Relaxed point defects in Ba2BiInSe5 (Pnma)

Each is one defect in a periodic cell, named by the atoms that it adds and removes. Nearby atoms may have rearranged, and its site needn't be the most stable one. Unless it was free, the lattice is the bulk crystal's, which may come from another functional.

Bi in place of one Ba atom (Ba15Bi9In8Se40, charge +1), relaxed in r2SCAN+rVV10:
72
Lattice="0 9.1806 9.5163 0 9.1806 -9.5163 -12.876 9.1806 0" pbc="T T T"
Se -10.169 15.982 -8.422
Se -0.731 8.894 -7.874
In -7.67 16.045 -7.926
Se -7.189 14.036 -6.37
Ba -10.608 18.317 -5.975
Se -3.585 11.469 -5.938
Ba -10.578 13.816 -5.829
Se -0.153 11.517 -5.248
Bi -6.112 11.464 -5.016
Bi -6.756 16.065 -4.468
Se -12.741 16.065 -4.26
Se -9.091 20.679 -3.737
Ba -2.264 9.263 -3.572
Se -8.983 11.593 -3.556
Ba -2.256 13.708 -3.562
Se -9.285 16.081 -3.575
Se -5.676 18.682 -3.173
In -11.581 20.659 -3.207
Se -5.64 9.465 -3.083
Se -5.628 13.51 -3.103
Se -12.146 13.365 -1.81
In -5.212 11.501 -1.555
Se -12.137 18.673 -1.65
Se -12.032 22.646 -1.585
Ba -8.68 18.445 -1.27
Se -2.815 16.051 -1.154
Ba -8.634 22.917 -1.219
Se -2.809 6.89 -1.137
Ba -8.691 9.254 -1.142
Ba -8.699 13.748 -1.115
Se -2.69 11.479 -1.013
Se -6.237 6.898 -0.47
Bi -0.232 6.729 -0.442
Se -6.281 16.163 -0.439
Bi -0.29 16.029 -0.24
Bi -12.557 11.452 0.214
Bi -12.714 20.665 0.223
Se -6.575 11.512 0.549
Se -6.64 20.659 0.482
Se -10.211 16.191 1.047
Ba -4.114 18.351 1.149
Ba -4.164 4.642 1.189
Ba -4.193 9.143 1.207
Se -10.049 11.516 1.15
Ba -4.167 13.878 1.204
Se -10.154 20.403 1.302
Se -0.713 4.846 1.557
Se -0.608 8.793 1.566
In -7.676 16.216 1.641
Se -0.754 14.038 1.704
Bi -10.991 18.344 2.937
In -1.261 6.803 3.147
Se -7.191 8.891 3.123
Se -7.251 14.136 3.114
In -1.304 16.09 3.195
Se -7.626 18.185 3.287
Se -3.521 11.502 3.598
Ba -10.604 13.898 3.609
Se -3.738 6.907 3.678
Se -3.802 16.128 3.705
Se -12.866 20.385 4.151
Bi -6.086 11.51 4.426
Bi -6.902 16.133 5.086
Se -12.696 16.08 5.188
Ba -2.318 13.739 5.948
Ba -2.254 9.207 5.955
Se -9.351 16.026 6.08
In -11.461 20.422 6.247
Se -5.681 13.517 6.356
In -5.225 11.501 7.918
Se -12.091 18.568 7.893
Se -2.726 11.486 8.454

Bi in place of one In atom (Ba16Bi9In7Se40, charge +2), loosely relaxed in r2SCAN+rVV10:
72
Lattice="0 9.1806 9.5163 0 9.1806 -9.5163 -12.876 9.1806 0" pbc="T T T"
Se -10.12 16.014 -8.518
In -7.621 16.037 -7.96
Se -0.686 8.928 -7.896
Se -7.133 14.044 -6.388
Se -3.566 11.475 -6.109
Ba -10.555 13.841 -5.953
Ba -10.511 18.184 -6.026
Se -1.215 11.472 -5.243
Bi -6.199 11.474 -4.958
Bi -6.726 16.063 -4.469
Se -12.692 16.149 -4.24
Se -9.051 11.474 -3.752
Se -9.27 20.657 -3.799
Se -9.263 16.063 -3.607
Ba -2.443 9.052 -3.376
Ba -2.443 13.896 -3.381
Bi -11.915 20.654 -3.388
In -11.587 11.474 -3.256
Se -5.739 9.493 -3.084
Se -5.739 13.455 -3.082
Se -5.706 18.666 -3.128
Se -12.047 13.483 -1.707
Se -12.129 18.698 -1.594
Se -12.129 22.613 -1.598
In -5.199 11.473 -1.487
Ba -8.693 9.24 -1.169
Ba -8.693 13.708 -1.167
Ba -8.677 18.423 -1.215
Ba -8.676 22.894 -1.211
Se -2.819 6.782 -1.078
Se -2.82 16.163 -1.079
Se -2.71 11.474 -0.972
Se -6.245 6.897 -0.534
Se -6.247 16.059 -0.54
Bi -0.261 6.808 -0.28
Bi -0.262 16.136 -0.282
Bi -12.557 11.475 0.204
Bi -12.558 20.657 0.433
Se -6.548 20.66 0.521
Se -6.63 11.473 0.558
Se -10.121 16.115 0.997
Ba -4.15 4.689 1.129
Ba -4.15 18.264 1.125
Ba -4.141 9.124 1.24
Se -10.086 11.476 1.246
Ba -4.14 13.829 1.236
Se -9.992 20.657 1.156
Se -0.687 4.841 1.626
Se -0.701 8.831 1.626
Se -0.699 14.119 1.629
In -7.623 16.096 1.551
Se -7.155 8.866 3.114
Se -7.154 14.084 3.106
Se -7.135 18.091 3.119
In -1.224 6.827 3.209
In -1.224 16.128 3.207
Ba -10.511 13.947 3.491
Se -3.583 11.477 3.624
Ba -10.557 18.29 3.559
Se -3.72 6.88 3.718
Se -3.72 16.075 3.715
Se -0.124 11.474 4.193
Bi -6.122 11.478 4.468
Bi -6.726 16.071 5.036
Se -12.692 15.983 5.279
Ba -2.247 9.25 5.922
Ba -2.245 13.702 5.918
Se -9.261 16.068 5.905
Se -5.703 13.475 6.385
Se -12.047 18.647 7.811
In -5.161 11.481 7.942
Se -2.661 11.476 8.426

In in place of one Se atom (Ba16Bi8In9Se39, charge +1), relaxed in r2SCAN+rVV10:
72
Lattice="0 9.1806 9.5163 0 9.1806 -9.5163 -12.876 9.1806 0" pbc="T T T"
Se -10.136 16.109 -8.495
Se -0.734 8.924 -7.854
Se -7.142 14.118 -6.422
Ba -10.596 18.33 -5.971
Se -3.638 11.474 -5.876
Ba -10.463 13.925 -5.944
Se -0.158 11.474 -5.263
Bi -6.203 11.473 -5.042
Bi -6.724 16.085 -4.467
Se -12.71 16.014 -4.278
Se -9.433 11.472 -3.823
Se -9.065 20.656 -3.745
Ba -2.259 9.245 -3.573
Ba -2.258 13.703 -3.575
Se -9.262 16.101 -3.608
In -11.589 20.656 -3.217
Se -5.753 9.487 -3.129
Se -5.752 13.46 -3.129
Se -5.731 18.645 -3.035
Se -12.199 13.482 -1.728
Se -12.047 18.594 -1.719
Se -12.048 22.715 -1.717
In -5.196 11.474 -1.569
Ba -8.766 9.273 -1.266
Ba -8.765 13.674 -1.265
Ba -8.693 18.412 -1.153
Se -2.803 6.929 -1.08
Se -2.802 16.013 -1.079
Ba -8.693 22.898 -1.15
Se -2.694 11.472 -1.039
Se -6.238 6.932 -0.515
Se -6.238 16.017 -0.516
Bi -0.229 6.772 -0.3
Bi -0.23 16.17 -0.295
Bi -12.529 20.653 0.148
Bi -12.573 11.471 0.191
Se -6.574 11.473 0.524
Se -6.632 20.654 0.571
Se -10.135 16.019 1.019
Se -10.044 11.474 1.084
Ba -4.16 4.654 1.246
Ba -4.143 9.136 1.206
Ba -4.143 13.81 1.208
Ba -4.158 18.291 1.247
Se -10.071 20.654 1.23
In -7.637 6.97 1.555
In -7.636 15.979 1.554
Se -0.732 4.84 1.66
Se -0.667 8.952 1.677
Se -0.666 13.99 1.685
Se -7.142 18.01 3.095
In -1.231 6.897 3.157
Se -7.146 8.938 3.153
In -0.763 11.468 3.205
Se -7.144 14.01 3.153
In -1.231 16.048 3.161
Ba -10.594 13.797 3.545
Ba -10.462 18.2 3.569
Se -3.721 6.902 3.73
Se -3.474 11.472 3.735
Se -3.722 16.043 3.731
Bi -6.171 11.474 4.603
Bi -6.725 16.044 5.049
Se -12.709 16.115 5.235
Se -9.262 16.026 5.909
In -12.091 20.647 5.961
Ba -2.38 9.089 6.126
Ba -2.378 13.854 6.125
Se -5.73 13.485 6.479
Se -12.199 18.638 7.791
In -5.212 11.475 8.033
Se -2.721 11.472 8.51

In in place of one Se atom (Ba16Bi8In9Se39, charge +3), relaxed in r2SCAN+rVV10:
72
Lattice="0 9.1806 9.5163 0 9.1806 -9.5163 -12.876 9.1806 0" pbc="T T T"
Se -10.114 16.128 -8.529
Se -0.643 8.703 -7.862
Se -7.094 14.151 -6.437
Ba -10.381 13.947 -5.992
Se -3.581 11.477 -5.895
Ba -10.544 18.287 -5.94
Se -0.134 11.473 -5.381
Bi -6.146 11.476 -5.125
Bi -6.707 16.094 -4.46
Se -12.697 15.921 -4.223
Se -9.558 11.478 -3.856
Se -9.062 20.657 -3.689
Ba -2.265 9.231 -3.614
Ba -2.267 13.718 -3.613
Se -9.242 16.082 -3.603
In -11.644 20.654 -3.286
Se -5.75 9.505 -3.183
Se -5.75 13.446 -3.182
Se -5.811 18.648 -2.956
Se -12.039 18.586 -1.788
Se -12.04 22.723 -1.789
Se -12.21 13.35 -1.654
In -5.178 11.474 -1.606
In -5.216 20.656 -1.417
Ba -8.699 9.276 -1.267
Ba -8.698 13.677 -1.266
Se -2.684 11.474 -1.07
Ba -8.693 18.401 -1.108
Ba -8.693 22.911 -1.108
Se -2.757 6.957 -1.04
Se -2.757 15.995 -1.041
Bi -0.16 16.311 -0.554
Bi -0.161 6.641 -0.546
Se -6.187 6.989 -0.512
Se -6.187 15.965 -0.511
Bi -12.492 20.656 0.058
Bi -12.598 11.477 0.442
Se -6.581 11.475 0.481
Se -6.606 20.656 0.649
Se -10.115 16.004 0.99
Se -10.031 11.478 1.123
Ba -4.17 9.193 1.239
Ba -4.17 13.758 1.237
Se -10.064 20.656 1.192
Ba -4.137 4.689 1.257
Ba -4.136 18.262 1.259
In -7.611 6.994 1.543
In -7.612 15.957 1.545
Se -0.646 5.066 1.66
Se -0.668 9.374 1.97
Se -0.669 13.577 1.968
Se -7.094 17.98 3.081
In -1.198 7.098 3.197
Se -7.131 8.959 3.158
Se -7.131 13.991 3.159
In -1.196 15.853 3.193
Ba -10.381 18.186 3.526
In -0.946 11.477 3.583
Ba -10.545 13.845 3.582
Se -3.69 6.938 3.715
Se -3.687 16.013 3.715
Se -3.56 11.476 3.804
Bi -6.364 11.475 4.723
Bi -6.705 16.037 5.057
Se -12.699 16.213 5.297
Se -9.24 16.049 5.913
In -12.123 20.657 5.961
Ba -2.534 9.07 6.152
Ba -2.532 13.882 6.153
Se -5.81 13.484 6.559
Se -12.211 18.786 7.862
Se -2.707 11.475 8.503

In in place of one Se atom (Ba16Bi8In9Se39, charge -1), loosely relaxed in r2SCAN+rVV10:
72
Lattice="0 9.1806 9.5163 0 9.1806 -9.5163 -12.876 9.1806 0" pbc="T T T"
Se -10.196 16.115 -8.449
In -7.698 16.14 -7.933
Se -0.866 9.126 -7.753
Se -7.134 14.132 -6.402
Ba -10.615 13.771 -6.019
Se -3.667 11.425 -5.94
Ba -10.672 18.33 -5.944
Bi -6.198 11.476 -5.082
Se -0.068 11.179 -4.683
Bi -6.633 16.104 -4.501
Se -12.788 15.918 -4.439
Ba -2.482 9.153 -3.733
Se -9.171 11.509 -3.725
Ba -2.153 13.696 -3.726
Se -9.239 15.974 -3.601
Se -9.105 20.682 -3.535
Se -5.81 9.479 -3.155
Se -5.674 13.479 -3.186
In -11.665 11.465 -3.136
Se -5.613 18.704 -3.099
In -11.462 19.886 -2.641
In -11.504 17.086 -2.258
Se -12.095 22.949 -1.826
In -5.192 11.478 -1.632
Se -12.109 13.517 -1.59
Se -2.902 6.866 -1.285
Se -2.794 16.014 -1.257
Ba -8.773 9.302 -1.167
Ba -8.716 13.69 -1.175
Ba -8.739 22.976 -1.173
Se -2.695 11.411 -1.144
Ba -8.368 18.55 -1.094
Se -6.286 6.966 -0.479
Se -6.209 15.997 -0.462
Bi -0.25 15.966 -0.36
Bi -0.414 6.752 -0.26
Bi -12.47 20.792 -0.078
Bi -12.609 11.581 0.429
Se -6.601 11.494 0.453
Se -6.49 20.77 0.512
Se -10.169 16.26 0.745
Ba -4.128 9.159 1.134
Ba -4.131 13.802 1.102
Ba -4.128 18.313 1.117
Se -9.994 20.725 1.062
Ba -4.081 4.697 1.233
Se -10.077 11.579 1.332
Se -0.719 9 1.486
In -7.748 16.02 1.539
Se -0.749 14.034 1.599
Se -0.892 4.446 2.329
In -1.182 6.936 3.003
In -1.344 16.129 2.963
Se -7.254 18.077 3.039
Se -7.219 8.937 3.176
Se -7.435 14.039 3.151
Ba -10.657 18.356 3.443
Se -3.655 11.514 3.564
Se -3.828 16.026 3.624
Se -3.714 7.001 3.652
Ba -10.807 13.677 4.053
Se -0.158 11.494 4.273
Bi -6.181 11.524 4.499
Bi -6.833 16.084 4.984
Se -12.721 16.279 5.151
Ba -2.228 9.254 5.914
Ba -2.293 13.709 5.856
Se -9.317 16.162 5.959
Se -5.692 13.561 6.371
In -5.117 11.589 7.924
Se -12.129 18.697 7.974
Se -2.636 11.532 8.429

In in place of one Se atom (Ba16Bi8In9Se39, charge -3), relaxed in r2SCAN+rVV10:
72
Lattice="0 9.1806 9.5163 0 9.1806 -9.5163 -12.876 9.1806 0" pbc="T T T"
Se -10.254 15.894 -8.274
Se -0.623 9.089 -8.004
In -7.756 16.006 -7.869
Se -7.242 14.003 -6.301
Se -3.658 11.509 -5.962
Ba -10.712 13.745 -5.654
Ba -10.638 18.121 -5.7
Se -0.13 11.397 -5.211
Bi -6.226 11.359 -5.05
Bi -6.686 16.037 -4.43
Se -12.84 16.131 -4.371
Ba -2.26 9.236 -3.649
Se -9.134 11.498 -3.627
Ba -2.32 13.759 -3.629
Se -9.207 16.09 -3.47
Se -9.111 20.468 -3.493
Se -5.602 9.339 -3.231
In -11.621 20.638 -3.102
Se -5.645 18.573 -2.989
Se -5.503 13.862 -2.765
In -11.574 11.244 -2.505
In -5.153 11.486 -1.901
Se -11.92 14.128 -1.77
Se -12.131 22.705 -1.663
Se -12.112 18.611 -1.571
Ba -8.527 9.025 -1.511
Se -2.839 6.933 -1.248
Ba -8.592 13.83 -1.212
Se -2.727 16.2 -1.219
Ba -8.759 22.881 -1.215
Se -2.699 11.464 -1.139
Ba -8.7 18.392 -0.853
Se -6.327 6.796 -0.43
Bi -0.16 16.24 -0.32
Bi -0.316 6.915 -0.241
Se -6.372 16.092 -0.11
Se -6.569 11.323 0.211
Bi -11.641 12.097 0.184
Bi -12.627 20.692 0.342
Se -6.589 20.794 0.354
Ba -4.076 13.866 0.918
Ba -4.22 4.65 1.146
Ba -4.185 9.153 1.102
Ba -4.163 18.414 1.074
Se -10.231 16.175 1.27
Se -10.137 20.691 1.325
Se -0.908 4.837 1.541
In -9.099 11.055 1.462
Se -0.843 13.906 1.822
Se -0.939 9.237 1.927
In -7.777 15.71 1.984
Se -7.966 13.115 2.756
In -1.227 16.205 2.938
In -1.424 6.915 2.961
Se -7.237 18.419 2.984
Se -7.256 8.878 3.141
Se -3.765 11.559 3.467
Se -3.74 16.143 3.511
Se -3.906 6.927 3.594
Ba -10.977 13.912 3.6
Ba -10.75 18.364 3.819
Bi -6.258 11.452 4.493
Bi -6.734 16.16 4.613
Se -0.096 11.511 4.866
Se -0.081 6.81 5.074
Se -9.206 15.953 5.71
Ba -2.33 9.267 5.805
Ba -2.316 13.798 5.794
Se -5.793 13.597 6.238
Se -11.666 17.826 7.408
In -5.133 11.597 7.791
Se -2.656 11.602 8.367

In in place of one Se atom (Ba16Bi8In9Se39, charge +2, atomic moments summing to 0.7 μB), relaxed in r2SCAN+rVV10:
72
Lattice="0 9.1806 9.5163 0 9.1806 -9.5163 -12.876 9.1806 0" pbc="T T T"
Se -10.127 16.117 -8.524
Se -0.712 8.825 -7.839
Se -7.119 14.138 -6.444
Ba -10.422 13.938 -5.981
Ba -10.575 18.308 -5.975
Se -3.609 11.475 -5.903
Se -0.14 11.474 -5.34
Bi -6.17 11.475 -5.101
Bi -6.718 16.09 -4.475
Se -12.7 15.968 -4.267
Se -9.478 11.473 -3.852
Se -9.044 20.654 -3.732
Ba -2.258 9.239 -3.613
Ba -2.259 13.707 -3.613
Se -9.254 16.092 -3.622
In -11.598 20.655 -3.281
Se -5.757 9.498 -3.172
Se -5.757 13.451 -3.172
Se -5.768 18.643 -3.005
Se -12.039 18.588 -1.786
Se -12.038 22.721 -1.786
Se -12.249 13.453 -1.695
In -5.192 11.474 -1.6
In -5.224 20.651 -1.453
Ba -8.746 9.264 -1.278
Ba -8.745 13.683 -1.277
Se -2.693 11.472 -1.071
Ba -8.692 18.4 -1.144
Ba -8.692 22.908 -1.141
Se -2.787 6.975 -1.047
Se -2.787 15.972 -1.046
Se -6.221 6.967 -0.529
Se -6.221 15.982 -0.527
Bi -0.213 6.774 -0.344
Bi -0.214 16.171 -0.34
Bi -12.515 20.654 0.054
Bi -12.602 11.472 0.287
Se -6.583 11.473 0.491
Se -6.636 20.651 0.601
Se -10.126 16.011 0.992
Se -10.048 11.473 1.069
Ba -4.157 4.674 1.239
Ba -4.163 9.178 1.223
Ba -4.165 13.768 1.221
Ba -4.156 18.271 1.245
Se -10.088 20.654 1.201
In -7.624 6.987 1.537
In -7.624 15.962 1.541
Se -0.711 4.94 1.674
Se -0.673 9.204 1.823
Se -0.673 13.743 1.823
Se -7.14 8.952 3.145
Se -7.14 13.995 3.147
Se -7.119 17.988 3.077
In -1.219 7.011 3.167
In -1.219 15.933 3.17
In -0.824 11.473 3.443
Ba -10.575 13.818 3.541
Ba -10.422 18.189 3.535
Se -3.71 6.926 3.717
Se -3.71 16.017 3.719
Se -3.493 11.474 3.78
Bi -6.251 11.474 4.655
Bi -6.717 16.036 5.045
Se -12.7 16.157 5.246
Se -9.254 16.034 5.895
In -12.065 20.652 6.013
Ba -2.445 9.061 6.16
Ba -2.446 13.882 6.162
Se -5.769 13.483 6.515
Se -12.249 18.67 7.822
Se -2.727 11.471 8.513

In in place of one Se atom (Ba16Bi8In9Se39, charge -2, atomic moments summing to 0.6 μB), relaxed in r2SCAN+rVV10:
72
Lattice="0 9.1806 9.5163 0 9.1806 -9.5163 -12.876 9.1806 0" pbc="T T T"
Se -10.266 15.95 -8.269
Se -0.614 9.089 -7.973
In -7.766 16.021 -7.9
Se -7.267 14.017 -6.339
Se -3.647 11.515 -5.967
Ba -10.714 13.745 -5.684
Ba -10.679 18.121 -5.663
Se -0.129 11.41 -5.208
Bi -6.208 11.375 -5.083
Bi -6.721 16.051 -4.474
Se -12.827 16.097 -4.319
Ba -2.251 9.239 -3.63
Se -9.147 11.5 -3.6
Ba -2.322 13.777 -3.63
Se -9.222 16.083 -3.471
Se -9.111 20.458 -3.493
Se -5.608 9.359 -3.252
In -11.618 20.647 -3.099
Se -5.657 18.559 -2.998
Se -5.548 13.863 -2.884
In -11.585 11.222 -2.548
In -5.159 11.513 -1.926
Se -11.864 14.03 -1.669
Se -12.126 22.721 -1.668
Se -12.119 18.617 -1.575
Ba -8.511 9.008 -1.523
Se -2.82 6.914 -1.244
Ba -8.553 13.841 -1.25
Se -2.736 16.197 -1.203
Ba -8.751 22.875 -1.213
Se -2.718 11.496 -1.145
Ba -8.693 18.383 -0.852
Se -6.316 6.803 -0.443
Bi -0.165 16.233 -0.312
Bi -0.308 6.917 -0.222
Se -6.351 16.059 -0.118
Se -6.557 11.359 0.201
Bi -11.777 11.961 0.222
Bi -12.619 20.705 0.325
Se -6.583 20.777 0.362
Ba -4.049 13.868 0.962
Ba -4.221 4.651 1.136
Ba -4.175 9.157 1.073
Ba -4.153 18.403 1.085
Se -10.228 16.152 1.266
Se -10.131 20.695 1.303
In -9.022 11.106 1.486
Se -0.907 4.844 1.566
Se -0.818 13.924 1.825
Se -0.926 9.208 1.87
In -7.772 15.723 1.967
Se -7.964 13.134 2.814
In -1.442 6.93 2.977
In -1.205 16.195 2.983
Se -7.236 18.402 2.974
Se -7.334 8.958 3.075
Se -3.753 11.537 3.474
Se -3.721 16.145 3.531
Se -3.931 6.942 3.576
Ba -10.989 13.944 3.649
Ba -10.738 18.367 3.792
Bi -6.237 11.436 4.518
Bi -6.733 16.152 4.621
Se -0.107 11.507 4.835
Se -0.093 6.854 5.084
Se -9.202 15.965 5.71
Ba -2.341 9.272 5.82
Ba -2.339 13.779 5.792
Se -5.78 13.585 6.262
Se -11.648 17.81 7.429
In -5.128 11.575 7.805
Se -2.643 11.579 8.373

In in place of one Ba atom (Ba15Bi8In9Se40, charge +1), relaxed in r2SCAN+rVV10:
72
Lattice="0 9.1806 9.5163 0 9.1806 -9.5163 -12.876 9.1806 0" pbc="T T T"
Se -10.191 16.03 -8.394
Se -0.73 8.903 -7.889
In -7.689 16.049 -7.919
Se -7.201 14.033 -6.373
Ba -10.619 18.36 -5.978
Se -3.587 11.459 -5.931
Ba -10.579 13.833 -5.824
Se -0.151 11.494 -5.248
Bi -6.097 11.509 -4.966
Bi -6.74 16.056 -4.485
Se -12.754 16.087 -4.28
Se -9.104 20.715 -3.743
Ba -2.269 9.275 -3.575
Ba -2.283 13.676 -3.576
Se -9.277 16.087 -3.576
Se -8.908 11.593 -3.512
Se -5.685 18.68 -3.169
In -11.599 20.664 -3.187
Se -5.642 9.46 -3.082
Se -5.648 13.528 -3.036
Se -12.179 13.29 -1.985
Se -12.117 18.658 -1.643
Se -12.108 22.622 -1.566
In -5.202 11.469 -1.524
Ba -8.675 18.475 -1.309
Se -2.913 6.846 -1.229
Ba -8.676 22.895 -1.167
Ba -8.698 9.26 -1.094
Ba -8.699 13.75 -1.141
Se -2.86 16.027 -1.102
Se -2.691 11.47 -1.006
Se -6.273 6.875 -0.473
Bi -0.36 6.785 -0.449
Se -6.354 16.178 -0.377
Bi -0.313 15.997 -0.229
Bi -12.579 11.489 0.146
Bi -12.673 20.614 0.275
Se -6.58 20.64 0.505
Se -6.579 11.518 0.576
Se -10.081 11.596 1.118
Ba -4.082 18.349 1.137
Se -10.017 20.683 1.064
Ba -4.149 4.639 1.205
Ba -4.18 9.092 1.185
Ba -4.165 13.855 1.217
Se -10.331 16.472 1.298
Se -0.847 8.761 1.423
Se -0.728 4.859 1.546
In -7.759 16.223 1.691
Se -0.764 14.013 1.758
In -10.291 18.685 2.77
In -1.205 6.877 3.146
Se -7.192 8.894 3.127
Se -7.331 14.144 3.15
In -1.333 16.113 3.186
Se -7.678 18.233 3.359
Se -3.435 11.471 3.628
Se -3.731 6.876 3.688
Ba -10.696 13.949 3.658
Se -3.842 16.141 3.689
Se -12.373 19.848 3.911
Bi -6.029 11.477 4.407
Bi -6.972 16.049 5.187
Se -12.832 15.935 5.308
Ba -2.384 13.796 5.934
Ba -2.255 9.116 5.98
Se -9.413 16.018 6.137
In -11.376 20.318 6.216
Se -5.715 13.511 6.342
In -5.218 11.5 7.92
Se -12.109 18.534 7.893
Se -2.718 11.482 8.402

In in place of one Bi atom (Ba16Bi7In9Se40, charge -2), relaxed in r2SCAN+rVV10:
72
Lattice="0 9.1806 9.5163 0 9.1806 -9.5163 -12.876 9.1806 0" pbc="T T T"
Se -10.198 16.034 -8.435
Se -0.782 8.966 -7.931
In -7.701 16.059 -7.915
Se -7.219 14.04 -6.386
Ba -10.628 18.366 -6.02
Se -3.611 11.474 -5.943
Ba -10.645 13.836 -5.836
Se -0.177 11.473 -5.205
Bi -6.142 11.475 -5.032
Bi -6.754 16.093 -4.462
Se -12.75 16.157 -4.329
Se -9.124 11.476 -3.68
Se -9.12 20.654 -3.696
Ba -2.261 9.237 -3.586
Ba -2.261 13.709 -3.584
Se -9.281 16.109 -3.581
Se -5.669 9.46 -3.127
In -11.636 11.477 -3.061
Se -5.669 13.488 -3.125
Se -5.652 18.621 -3.126
In -11.619 20.653 -3.144
Se -12.038 13.646 -1.793
In -5.165 11.472 -1.585
Se -12.087 18.619 -1.62
Se -12.086 22.687 -1.62
Se -2.844 6.887 -1.175
Se -2.843 16.063 -1.176
Ba -8.701 18.425 -1.173
Ba -8.701 22.885 -1.168
Ba -8.769 9.258 -1.141
Se -2.663 11.472 -1.059
Ba -8.769 13.692 -1.138
Se -6.293 6.897 -0.475
Se -6.294 16.054 -0.474
Bi -0.311 6.831 -0.268
Bi -0.309 16.12 -0.272
In -12.599 11.473 0.266
Bi -12.558 20.655 0.309
Se -6.589 20.654 0.443
Se -6.571 11.473 0.484
Se -10.2 16.098 1.084
Ba -4.168 4.64 1.169
Ba -4.154 9.123 1.195
Se -10.014 11.474 1.178
Ba -4.154 13.825 1.189
Ba -4.169 18.307 1.17
Se -10.039 20.654 1.227
Se -0.783 4.8 1.587
In -7.703 16.072 1.602
Se -0.773 8.932 1.662
Se -0.772 14.018 1.659
In -1.279 6.826 3.104
Se -7.2 8.903 3.125
Se -7.201 14.044 3.124
In -1.279 16.12 3.104
Se -7.22 18.089 3.133
Ba -10.63 13.762 3.496
Se -3.584 11.476 3.597
Se -3.777 6.888 3.691
Se -3.776 16.058 3.69
Ba -10.646 18.294 3.685
Se -0.138 11.475 4.324
Bi -6.111 11.475 4.496
Bi -6.754 16.034 5.053
Se -12.751 15.971 5.188
Ba -2.183 9.219 5.94
Ba -2.184 13.73 5.943
Se -9.28 16.018 5.936
Se -5.652 13.509 6.391
Se -12.037 18.485 7.722
In -5.088 11.473 7.919
Se -2.601 11.473 8.518
